Relaxed crystal structures

La4Sn3 (I-43d), relaxed in r2SCAN+rVV10:
{"group": "I-43d", "cell": {"a": 9.793}, "sites": [["La", "16c", 0.0698, 0.0698, 0.0698], ["Sn", "12a", 0.375, 0, 0.25]]}
